Relaxed structures: ZnAlPSe

In ZnAlPSe, every P atom was replaced by N or Sb. Each began in the structure of ZnAlPSe, and the atoms and the lattice relaxed within its symmetry.

ZnAlPSe (R3m), relaxed in PBEsol (our DFT code):
{"group": "R3m", "cell": {"a": 3.913, "c": 19.251}, "sites": [["Al", "3a", 0, 0, 0.5093], ["P", "3a", 0, 0, 0.8797], ["Se", "3a", 0, 0, 0.3825], ["Zn", "3a", 0, 0, 0.0003]]}

ZnAlPSe (R3m), relaxed in PBEsol+U (VASP):
{"group": "R3m", "cell": {"a": 3.904, "c": 19.204}, "sites": [["Al", "3a", 0, 0, 0.4908], ["P", "3a", 0, 0, 0.12], ["Se", "3a", 0, 0, 0.6181], ["Zn", "3a", 0, 0, 0.9994]]}

ZnAlPSe (R3m), relaxed in optPBE-vdW (VASP):
{"group": "R3m", "cell": {"a": 3.967, "c": 19.599}, "sites": [["Al", "3a", 0, 0, 0.4905], ["P", "3a", 0, 0, 0.121], ["Se", "3a", 0, 0, 0.6164], ["Zn", "3a", 0, 0, 0.0003]]}

ZnAlPSe (R3m), relaxed in r2SCAN+SOC (our DFT code):
{"group": "R3m", "cell": {"a": 3.924, "c": 19.336}, "sites": [["Al", "3a", 0, 0, 0.4907], ["P", "3a", 0, 0, 0.1206], ["Se", "3a", 0, 0, 0.617], ["Zn", "3a", 0, 0, 0.9999]]}

ZnAlPSe (R3m), relaxed in HSE06 (VASP):
{"group": "R3m", "cell": {"a": 3.93, "c": 19.404}, "sites": [["Al", "3a", 0, 0, 0.4908], ["P", "3a", 0, 0, 0.1211], ["Se", "3a", 0, 0, 0.6165], ["Zn", "3a", 0, 0, 0.9998]]}

ZnAlPSe (R3m), relaxed in WC (SIESTA):
{"group": "R3m", "cell": {"a": 3.939, "c": 19.412}, "sites": [["Al", "3a", 0, 0, 0.5099], ["P", "3a", 0, 0, 0.8791], ["Se", "3a", 0, 0, 0.3832], ["Zn", "3a", 0, 0, 0.9996]]}

ZnAlNSe (R3m), relaxed in PBEsol (our DFT code):
{"group": "R3m", "cell": {"a": 3.424, "c": 18.266}, "sites": [["Al", "3a", 0, 0, 0.4785], ["N", "3a", 0, 0, 0.123], ["Se", "3a", 0, 0, 0.612], ["Zn", "3a", 0, 0, 0.0148]]}

ZnAlNSe (R3m), relaxed in PBEsol+U (VASP):
{"group": "R3m", "cell": {"a": 3.415, "c": 18.125}, "sites": [["Al", "3a", 0, 0, 0.4785], ["N", "3a", 0, 0, 0.1221], ["Se", "3a", 0, 0, 0.6129], ["Zn", "3a", 0, 0, 0.0146]]}

ZnAlNSe (R3m), relaxed in optPBE-vdW (VASP):
{"group": "R3m", "cell": {"a": 3.47, "c": 18.604}, "sites": [["Al", "3a", 0, 0, 0.479], ["N", "3a", 0, 0, 0.1232], ["Se", "3a", 0, 0, 0.6113], ["Zn", "3a", 0, 0, 0.0147]]}

ZnAlNSe (R3m), relaxed in r2SCAN+SOC (our DFT code):
{"group": "R3m", "cell": {"a": 3.434, "c": 18.291}, "sites": [["Al", "3a", 0, 0, 0.521], ["N", "3a", 0, 0, 0.8771], ["Se", "3a", 0, 0, 0.3881], ["Zn", "3a", 0, 0, 0.9856]]}

ZnAlNSe (R3m), relaxed in HSE06 (VASP):
{"group": "R3m", "cell": {"a": 3.433, "c": 18.334}, "sites": [["Al", "3a", 0, 0, 0.4795], ["N", "3a", 0, 0, 0.123], ["Se", "3a", 0, 0, 0.6114], ["Zn", "3a", 0, 0, 0.0142]]}

ZnAlSbSe (R3m), relaxed in optPBE-vdW (VASP):
{"group": "R3m", "cell": {"a": 4.289, "c": 20.655}, "sites": [["Al", "3a", 0, 0, 0.5016], ["Sb", "3a", 0, 0, 0.8801], ["Se", "3a", 0, 0, 0.3822], ["Zn", "3a", 0, 0, 0.0079]]}

ZnAlSbSe (R3m), relaxed in r2SCAN+SOC (our DFT code):
{"group": "R3m", "cell": {"a": 4.224, "c": 20.375}, "sites": [["Al", "3a", 0, 0, 0.4986], ["Sb", "3a", 0, 0, 0.1195], ["Se", "3a", 0, 0, 0.6184], ["Zn", "3a", 0, 0, 0.9918]]}

ZnAlSbSe (R3m), relaxed in WC (SIESTA):
{"group": "R3m", "cell": {"a": 4.239, "c": 20.474}, "sites": [["Al", "3a", 0, 0, 0.5017], ["Sb", "3a", 0, 0, 0.8803], ["Se", "3a", 0, 0, 0.3813], ["Zn", "3a", 0, 0, 0.0084]]}
